Relaxed structures: Cmcm BaPdS2(110) on P3221 SiO2(10-10)

3 cells of BaPdS2(110) on 4 of SiO2(10-10), with [001] along [0001]; the film is strained by +2.9% and −4.0% in the plane and +0.5% along its normal. The learned potential PET-MAD placed the film on the substrate, for up to three pairs of terminations. DFT then relaxed up to 6 Å on each side of the interface, with the rest of the substrate held and the rest of the film rigid, and the same atoms of each slab alone.

The interface (24 Ba, 120 O, 24 Pd, 48 S and 60 Si atoms), relaxed in r2SCAN+rVV10:
276
Lattice="0 5.3827 0 -19.496 0 0 0 0 57.6" pbc="T T F"
O -15.023 4.505 6.935
O -10.149 4.505 6.935
O -5.275 4.505 6.935
O -0.401 4.505 6.935
Si -14.653 3.753 8.186
Si -9.779 3.753 8.186
Si -4.905 3.753 8.186
Si -0.031 3.753 8.186
O -15.361 2.419 8.728
O -10.487 2.419 8.728
O -5.613 2.419 8.728
O -0.739 2.419 8.728
O -18.421 4.196 9.282
O -13.547 4.196 9.282
O -8.673 4.196 9.282
O -3.799 4.196 9.282
O -17.368 1.178 9.872
O -12.494 1.178 9.872
O -7.62 1.178 9.872
O -2.746 1.178 9.872
Si -15.901 1.794 10.118
Si -11.027 1.794 10.118
Si -6.153 1.794 10.118
Si -1.279 1.794 10.118
Si -18.336 5.38 10.394
Si -13.462 5.38 10.394
Si -8.588 5.38 10.394
Si -3.714 5.38 10.394
O -14.941 0.599 10.624
O -10.067 0.599 10.624
O -5.193 0.599 10.624
O -0.319 0.599 10.624
O -15.934 2.972 11.221
O -11.06 2.972 11.221
O -6.186 2.972 11.221
O -1.312 2.972 11.221
O -17.8 4.76 11.777
O -12.926 4.76 11.777
O -8.052 4.76 11.777
O -3.178 4.76 11.777
Si -16.877 3.579 12.381
Si -12.003 3.579 12.381
Si -7.129 3.579 12.381
Si -2.255 3.579 12.381
O -17.82 2.396 12.945
O -12.946 2.396 12.945
O -8.072 2.396 12.945
O -3.198 2.396 12.945
O -15.952 4.193 13.546
O -11.078 4.193 13.546
O -6.204 4.193 13.546
O -1.33 4.193 13.546
O -14.967 1.19 14.114
O -10.093 1.19 14.114
O -5.219 1.19 14.114
O -0.345 1.19 14.114
Si -18.364 1.794 14.34
Si -13.49 1.794 14.34
Si -8.616 1.794 14.34
Si -3.742 1.794 14.34
Si -15.927 0 14.64
Si -11.053 0 14.64
Si -6.179 0 14.64
Si -1.305 0 14.64
O -17.404 0.604 14.866
O -12.53 0.604 14.866
O -7.656 0.604 14.866
O -2.782 0.604 14.866
O -18.389 2.984 15.434
O -13.515 2.984 15.434
O -8.641 2.984 15.434
O -3.767 2.984 15.434
O -15.384 4.779 16.032
O -10.51 4.779 16.032
O -5.636 4.779 16.032
O -0.762 4.779 16.032
Si -19.323 3.588 16.6
Si -14.449 3.588 16.6
Si -9.575 3.588 16.6
Si -4.701 3.588 16.6
O -15.384 2.398 17.169
O -10.51 2.398 17.169
O -5.636 2.398 17.169
O -0.762 2.398 17.169
O -18.389 4.193 17.767
O -13.515 4.193 17.767
O -8.641 4.193 17.767
O -3.767 4.193 17.767
O -17.404 1.19 18.335
O -12.53 1.19 18.335
O -7.656 1.19 18.335
O -2.782 1.19 18.335
Si -15.927 1.794 18.561
Si -11.053 1.794 18.561
Si -6.179 1.794 18.561
Si -1.305 1.794 18.561
Si -18.364 0 18.861
Si -13.49 0 18.861
Si -8.616 0 18.861
Si -3.742 0 18.861
O -14.967 0.604 19.087
O -10.093 0.604 19.087
O -5.219 0.604 19.087
O -0.345 0.604 19.087
O -15.952 2.984 19.655
O -11.078 2.984 19.655
O -6.204 2.984 19.655
O -1.33 2.984 19.655
O -17.821 4.779 20.253
O -12.947 4.779 20.253
O -8.073 4.779 20.253
O -3.199 4.779 20.253
Si -16.886 3.588 20.821
Si -12.012 3.588 20.821
Si -7.138 3.588 20.821
Si -2.264 3.588 20.821
O -17.821 2.398 21.39
O -12.947 2.398 21.39
O -8.073 2.398 21.39
O -3.199 2.398 21.39
O -15.952 4.193 21.988
O -11.078 4.193 21.988
O -6.204 4.193 21.988
O -1.33 4.193 21.988
O -14.967 1.19 22.556
O -10.093 1.19 22.556
O -5.219 1.19 22.556
O -0.345 1.19 22.556
Si -18.364 1.794 22.782
Si -13.49 1.794 22.782
Si -8.616 1.794 22.782
Si -3.742 1.794 22.782
Si -6.203 0.034 23.022
Si -15.9 5.365 23.11
Si -11.051 5.364 23.095
Si -1.296 5.378 23.094
O -17.379 0.609 23.322
O -12.525 0.601 23.313
O -7.673 0.6 23.25
O -2.776 0.615 23.319
O -8.69 2.989 23.782
O -18.422 2.948 23.932
O -13.469 2.959 23.915
O -3.777 3.002 23.939
O -5.583 4.976 24.411
O -10.609 4.642 24.496
O -15.284 4.761 24.493
O -0.769 4.758 24.485
Si -9.423 3.665 25.012
Si -4.725 3.782 25.015
Si -19.411 3.521 25.091
Si -14.326 3.605 25.128
O -8.181 4.62 25.408
O -0.901 2.309 25.546
O -5.844 2.688 25.451
O -15.225 2.42 25.776
O -9.782 2.524 26.113
O -18.531 4.098 26.347
O -13.285 4.221 26.254
O -4.156 4.569 26.345
O -11.679 0.959 26.841
Si -7.824 5.036 26.876
O -16.767 0.535 26.999
Si -6.187 2.369 26.985
O -7.054 1.026 27.054
Si -1.212 1.866 27.103
Si -15.599 1.692 27.191
Si -12.878 0.004 27.323
O -2.414 0.742 27.336
Si -10.203 1.49 27.348
Si -18.206 5.291 27.394
O -9.3 0.045 27.483
Si -3.988 0.375 27.475
O -19.383 0.983 27.514
O -4.747 1.839 27.546
O -7.072 3.694 27.55
O -14.258 0.788 27.612
O -1.509 3.138 27.948
O -15.956 2.683 28.339
O -10.044 2.164 28.75
S -4.712 4.76 29.245
S -12.027 4.633 29.252
S -18.108 4.609 29.501
Ba -8.908 4.059 29.726
Ba -15.135 4.508 29.673
Ba -1.672 4.638 29.73
S -6.879 1.862 30.573
S -13.768 1.905 30.717
S -0.54 1.913 30.822
Pd -11.996 0.575 31.296
Pd -5.084 0.562 31.271
Pd -18.269 0.567 31.476
Pd -12.111 3.295 31.481
Pd -18.314 3.252 31.571
Pd -5.316 3.273 31.584
S -3.502 4.54 32.349
S -10.27 4.588 32.317
S -16.541 4.579 32.394
S -5.411 1.782 33.322
S -11.941 1.867 33.286
Ba -8.617 1.805 33.426
S -18.394 1.878 33.434
Ba -2.107 1.849 33.531
Ba -15.117 1.851 33.533
Ba -17.905 4.53 35.222
Ba -11.406 4.53 35.222
Ba -4.907 4.53 35.222
S -14.608 4.524 35.307
S -8.11 4.524 35.307
S -1.611 4.524 35.307
S -16.458 1.854 36.472
S -9.959 1.854 36.472
S -3.46 1.854 36.472
Pd -14.655 3.178 37.248
Pd -8.157 3.178 37.248
Pd -1.658 3.178 37.248
Pd -14.655 0.487 37.25
Pd -8.157 0.487 37.25
Pd -1.658 0.487 37.25
S -19.353 4.508 38.021
S -12.854 4.508 38.021
S -6.355 4.508 38.021
S -14.706 1.838 39.191
S -8.208 1.838 39.191
S -1.709 1.838 39.191
Ba -17.905 1.829 39.275
Ba -11.406 1.829 39.275
Ba -4.907 1.829 39.275
Ba -14.167 4.53 40.973
Ba -7.668 4.53 40.973
Ba -1.169 4.53 40.973
S -17.369 4.524 41.058
S -10.87 4.524 41.058
S -4.372 4.524 41.058
S -19.218 1.854 42.223
S -12.72 1.854 42.223
S -6.221 1.854 42.223
Pd -17.416 0.487 43.002
Pd -10.918 0.487 43.002
Pd -4.419 0.487 43.002
Pd -17.416 3.178 42.999
Pd -10.918 3.178 42.999
Pd -4.419 3.178 42.999
S -15.615 4.508 43.773
S -9.116 4.508 43.773
S -2.617 4.508 43.773
S -17.467 1.838 44.943
S -10.968 1.838 44.943
S -4.47 1.838 44.943
Ba -14.167 1.829 45.027
Ba -7.668 1.829 45.027
Ba -1.169 1.829 45.027
Ba -16.971 4.522 46.685
Ba -10.473 4.522 46.685
Ba -3.974 4.522 46.685
S -13.652 4.524 46.795
S -7.154 4.524 46.795
S -0.655 4.524 46.795
S -15.542 1.833 47.948
S -9.043 1.833 47.948
S -2.545 1.833 47.948
Pd -13.773 0.48 48.785
Pd -7.274 0.48 48.785
Pd -0.776 0.48 48.785
Pd -13.769 3.179 48.781
Pd -7.27 3.179 48.781
Pd -0.771 3.179 48.781
S -18.442 4.526 49.571
S -11.944 4.526 49.571
S -5.445 4.526 49.571
Ba -17.249 1.83 50.48
Ba -10.751 1.83 50.48
Ba -4.252 1.83 50.48
S -13.938 1.834 50.694
S -7.439 1.834 50.694
S -0.94 1.834 50.694

The strained slab of Cmcm BaPdS2(110) alone (24 Ba, 24 Pd and 48 S atoms), relaxed in r2SCAN+rVV10:
96
Lattice="0 5.3827 0 -19.496 0 0 0 0 34.56" pbc="T T F"
S -18.197 4.611 6.729
S -11.699 4.61 6.729
S -5.2 4.61 6.729
Ba -14.882 4.609 6.949
Ba -1.885 4.61 6.949
Ba -8.383 4.609 6.95
S -13.679 1.919 7.819
S -7.181 1.919 7.819
S -0.682 1.919 7.819
Pd -18.35 0.579 8.622
Pd -11.851 0.577 8.623
Pd -5.352 0.578 8.623
Pd -18.348 3.261 8.621
Pd -11.85 3.259 8.621
Pd -5.351 3.26 8.621
S -16.579 4.611 9.466
S -10.08 4.61 9.467
S -3.582 4.61 9.466
S -18.451 1.92 10.592
S -11.952 1.919 10.592
S -5.454 1.92 10.592
Ba -15.135 1.918 10.703
Ba -8.636 1.917 10.703
Ba -2.137 1.918 10.703
Ba -17.935 4.613 12.377
Ba -11.437 4.613 12.377
Ba -4.938 4.613 12.377
S -14.639 4.607 12.462
S -8.14 4.607 12.462
S -1.641 4.607 12.462
S -16.488 1.937 13.627
S -9.989 1.937 13.627
S -3.491 1.937 13.627
Pd -14.686 0.571 14.406
Pd -8.187 0.571 14.406
Pd -1.689 0.571 14.406
Pd -14.686 3.261 14.403
Pd -8.187 3.261 14.403
Pd -1.689 3.261 14.403
S -19.383 4.592 15.177
S -12.884 4.592 15.177
S -6.386 4.592 15.177
S -14.737 1.922 16.347
S -8.238 1.922 16.347
S -1.74 1.922 16.347
Ba -17.935 1.913 16.43
Ba -11.437 1.913 16.43
Ba -4.938 1.913 16.43
Ba -14.197 4.613 18.129
Ba -7.699 4.613 18.129
Ba -1.2 4.613 18.129
S -17.4 4.607 18.214
S -10.901 4.607 18.214
S -4.402 4.607 18.214
S -19.249 1.937 19.379
S -12.75 1.937 19.379
S -6.252 1.937 19.379
Pd -17.447 0.571 20.157
Pd -10.948 0.571 20.157
Pd -4.449 0.571 20.157
Pd -17.447 3.261 20.155
Pd -10.948 3.261 20.155
Pd -4.449 3.261 20.155
S -15.645 4.592 20.928
S -9.147 4.592 20.928
S -2.648 4.592 20.928
S -17.498 1.922 22.098
S -10.999 1.922 22.098
S -4.5 1.922 22.098
Ba -14.197 1.913 22.182
Ba -7.699 1.913 22.182
Ba -1.2 1.913 22.182
Ba -17.002 4.606 23.84
Ba -10.503 4.606 23.84
Ba -4.005 4.606 23.84
S -13.683 4.607 23.951
S -7.184 4.607 23.951
S -0.686 4.607 23.951
S -15.573 1.917 25.103
S -9.074 1.917 25.103
S -2.575 1.917 25.103
Pd -13.804 0.564 25.94
Pd -7.305 0.564 25.94
Pd -0.806 0.564 25.94
Pd -13.799 3.263 25.936
Pd -7.3 3.263 25.936
Pd -0.802 3.263 25.936
S -18.473 4.609 26.726
S -11.974 4.609 26.726
S -5.476 4.609 26.726
Ba -17.28 1.913 27.635
Ba -10.781 1.913 27.635
Ba -4.282 1.913 27.635
S -13.968 1.918 27.85
S -7.469 1.918 27.85
S -0.971 1.918 27.85

The interface (24 Ba, 120 O, 24 Pd, 48 S and 60 Si atoms), relaxed in r2SCAN+rVV10:
276
Lattice="0 5.3827 0 -19.496 0 0 0 0 56" pbc="T T F"
O -18.512 3.945 6.604
O -13.638 3.945 6.604
O -8.764 3.945 6.604
O -3.89 3.945 6.604
O -16.743 0.761 6.843
O -11.87 0.761 6.843
O -6.995 0.761 6.843
O -2.122 0.761 6.843
Si -18.028 5.165 7.394
Si -13.154 5.165 7.394
Si -8.28 5.165 7.394
Si -3.406 5.165 7.394
Si -15.658 1.584 7.611
Si -10.784 1.584 7.611
Si -5.91 1.584 7.611
Si -1.036 1.584 7.611
O -19.09 1.032 7.7
O -14.216 1.032 7.7
O -9.342 1.032 7.7
O -4.468 1.032 7.7
O -15.938 2.802 8.556
O -11.064 2.802 8.556
O -6.19 2.802 8.556
O -1.316 2.802 8.556
O -17.526 4.863 8.958
O -12.652 4.863 8.958
O -7.778 4.863 8.958
O -2.904 4.863 8.958
Si -16.86 3.586 9.653
Si -11.986 3.586 9.653
Si -7.112 3.586 9.653
Si -2.238 3.586 9.653
O -17.87 2.469 10.228
O -12.996 2.469 10.228
O -8.122 2.469 10.228
O -3.248 2.469 10.228
O -15.924 4.16 10.839
O -11.05 4.16 10.839
O -6.176 4.16 10.839
O -1.302 4.16 10.839
O -14.964 1.18 11.363
O -10.09 1.18 11.363
O -5.216 1.18 11.363
O -0.342 1.18 11.363
Si -18.367 1.802 11.607
Si -13.493 1.802 11.607
Si -8.619 1.802 11.607
Si -3.745 1.802 11.607
Si -15.927 0 11.908
Si -11.053 0 11.908
Si -6.179 0 11.908
Si -1.305 0 11.908
O -17.404 0.604 12.134
O -12.53 0.604 12.134
O -7.656 0.604 12.134
O -2.782 0.604 12.134
O -18.389 2.984 12.703
O -13.515 2.984 12.703
O -8.641 2.984 12.703
O -3.767 2.984 12.703
O -15.384 4.779 13.3
O -10.51 4.779 13.3
O -5.636 4.779 13.3
O -0.762 4.779 13.3
Si -19.323 3.588 13.869
Si -14.449 3.588 13.869
Si -9.575 3.588 13.869
Si -4.701 3.588 13.869
O -15.384 2.398 14.437
O -10.51 2.398 14.437
O -5.636 2.398 14.437
O -0.762 2.398 14.437
O -18.389 4.193 15.035
O -13.515 4.193 15.035
O -8.641 4.193 15.035
O -3.767 4.193 15.035
O -17.404 1.19 15.603
O -12.53 1.19 15.603
O -7.656 1.19 15.603
O -2.782 1.19 15.603
Si -15.927 1.794 15.829
Si -11.053 1.794 15.829
Si -6.179 1.794 15.829
Si -1.305 1.794 15.829
Si -18.364 0 16.129
Si -13.49 0 16.129
Si -8.616 0 16.129
Si -3.742 0 16.129
O -14.967 0.604 16.355
O -10.093 0.604 16.355
O -5.219 0.604 16.355
O -0.345 0.604 16.355
O -15.952 2.984 16.923
O -11.078 2.984 16.923
O -6.204 2.984 16.923
O -1.33 2.984 16.923
O -17.821 4.779 17.521
O -12.947 4.779 17.521
O -8.073 4.779 17.521
O -3.199 4.779 17.521
Si -16.886 3.588 18.09
Si -12.012 3.588 18.09
Si -7.138 3.588 18.09
Si -2.264 3.588 18.09
O -17.821 2.398 18.658
O -12.947 2.398 18.658
O -8.073 2.398 18.658
O -3.199 2.398 18.658
O -15.952 4.193 19.256
O -11.078 4.193 19.256
O -6.204 4.193 19.256
O -1.33 4.193 19.256
O -14.967 1.19 19.824
O -10.093 1.19 19.824
O -5.219 1.19 19.824
O -0.345 1.19 19.824
Si -18.364 1.794 20.05
Si -13.49 1.794 20.05
Si -8.616 1.794 20.05
Si -3.742 1.794 20.05
Si -15.927 0 20.35
Si -11.053 0 20.35
Si -6.179 0 20.35
Si -1.305 0 20.35
O -17.404 0.604 20.576
O -12.53 0.604 20.576
O -7.656 0.604 20.576
O -2.782 0.604 20.576
O -18.389 2.984 21.145
O -13.515 2.984 21.145
O -8.641 2.984 21.145
O -3.767 2.984 21.145
O -10.514 4.749 21.731
O -5.619 4.74 21.744
O -15.439 4.754 21.721
O -0.635 4.863 21.718
Si -4.682 3.552 22.339
Si -19.188 3.709 22.32
Si -14.271 3.827 22.304
Si -9.44 3.717 22.366
O -5.514 2.347 23.019
O -13.252 4.835 23.016
O -0.677 2.747 23.133
O -18.046 4.245 23.32
O -8.421 4.576 23.272
O -10.19 2.679 23.361
O -14.993 2.95 23.442
O -2.261 0.78 23.489
O -3.697 4.026 23.517
O -16.915 1.201 23.608
Si -1.087 1.621 24.185
Si -17.87 0.108 24.314
O -12.076 1.241 24.39
Si -15.749 1.954 24.425
Si -3.181 5.228 24.429
Si -13.233 0.146 24.468
O -7.049 1.026 24.5
Si -5.633 1.768 24.539
O -19.307 0.742 24.609
Si -10.675 1.95 24.729
Si -8.238 5.364 24.664
O -4.436 0.736 24.94
O -14.629 0.883 24.919
O -9.572 0.813 25.127
O -13.069 4.352 25.52
O -1.749 2.178 25.557
O -5.675 2.955 25.63
O -2.196 4.712 25.631
O -17.12 4.994 25.682
O -16.486 2.541 25.77
O -7.906 4.365 25.878
O -10.944 2.924 25.998
O -19.141 3.503 26.077
Si -1.286 3.51 26.381
Si -17.567 3.608 26.456
Si -12.315 3.541 26.733
Si -6.715 3.562 26.754
O -13.355 2.555 27.372
O -7.483 2.572 27.69
Ba -15.028 0.812 27.778
S -5.718 5.144 27.808
O -1.677 3.503 27.889
S -18.856 0.797 27.997
S -11.905 5.256 27.962
Ba -8.8 0.551 28.131
Ba -2.512 0.693 28.118
S -17.036 3.514 28.541
S -10.345 2.926 29.52
S -4.049 2.902 29.523
Pd -18.701 2.131 29.831
Pd -18.62 4.797 29.814
Pd -5.735 4.355 30.038
Pd -12.076 4.331 30.089
Pd -12.012 1.596 30.384
Pd -5.625 1.613 30.527
S -13.957 0.353 30.801
S -0.807 0.714 30.846
S -7.524 0.32 30.952
S -18.413 3.421 31.821
S -12.083 3.111 32.126
Ba -15.321 3.152 32.125
S -5.542 3.229 32.142
Ba -2.266 3.293 32.057
Ba -8.834 3.131 32.196
Ba -19.062 0.498 33.835
Ba -12.564 0.498 33.835
Ba -6.065 0.498 33.835
S -15.86 0.492 33.92
S -9.361 0.492 33.92
S -2.863 0.492 33.92
S -14.011 3.205 35.085
S -7.512 3.205 35.085
S -1.014 3.205 35.085
Pd -15.813 1.838 35.864
Pd -9.314 1.838 35.864
Pd -2.816 1.838 35.864
Pd -15.813 4.529 35.861
Pd -9.314 4.529 35.861
Pd -2.816 4.529 35.861
S -17.614 0.476 36.635
S -11.116 0.476 36.635
S -4.617 0.476 36.635
S -15.762 3.189 37.805
S -9.263 3.189 37.805
S -2.765 3.189 37.805
Ba -19.062 3.181 37.889
Ba -12.564 3.181 37.889
Ba -6.065 3.181 37.889
Ba -16.301 0.498 39.587
Ba -9.803 0.498 39.587
Ba -3.304 0.498 39.587
S -13.099 0.492 39.672
S -6.601 0.492 39.672
S -0.102 0.492 39.672
S -17.749 3.205 40.837
S -11.25 3.205 40.837
S -4.751 3.205 40.837
Pd -13.052 1.838 41.615
Pd -6.553 1.838 41.615
Pd -0.055 1.838 41.615
Pd -13.052 4.529 41.613
Pd -6.553 4.529 41.613
Pd -0.055 4.529 41.613
S -14.854 0.476 42.386
S -8.355 0.476 42.386
S -1.856 0.476 42.386
Ba -16.302 3.181 43.64
S -13.001 3.189 43.556
Ba -9.803 3.181 43.64
S -6.503 3.189 43.556
Ba -3.304 3.181 43.64
S -0.004 3.189 43.556
Ba -13.497 0.49 45.299
Ba -6.998 0.49 45.299
Ba -0.5 0.49 45.299
S -16.816 0.492 45.409
S -10.317 0.492 45.409
S -3.819 0.492 45.409
S -14.926 3.184 46.561
S -8.428 3.184 46.561
S -1.929 3.184 46.561
Pd -16.695 1.832 47.398
Pd -10.197 1.832 47.398
Pd -3.698 1.832 47.398
Pd -16.7 4.53 47.394
Pd -10.201 4.53 47.394
Pd -3.703 4.53 47.394
S -18.525 0.494 48.184
S -12.026 0.494 48.184
S -5.527 0.494 48.184
Ba -13.219 3.181 49.093
Ba -6.721 3.181 49.093
Ba -0.222 3.181 49.093
S -16.531 3.185 49.308
S -10.032 3.185 49.308
S -3.533 3.185 49.308
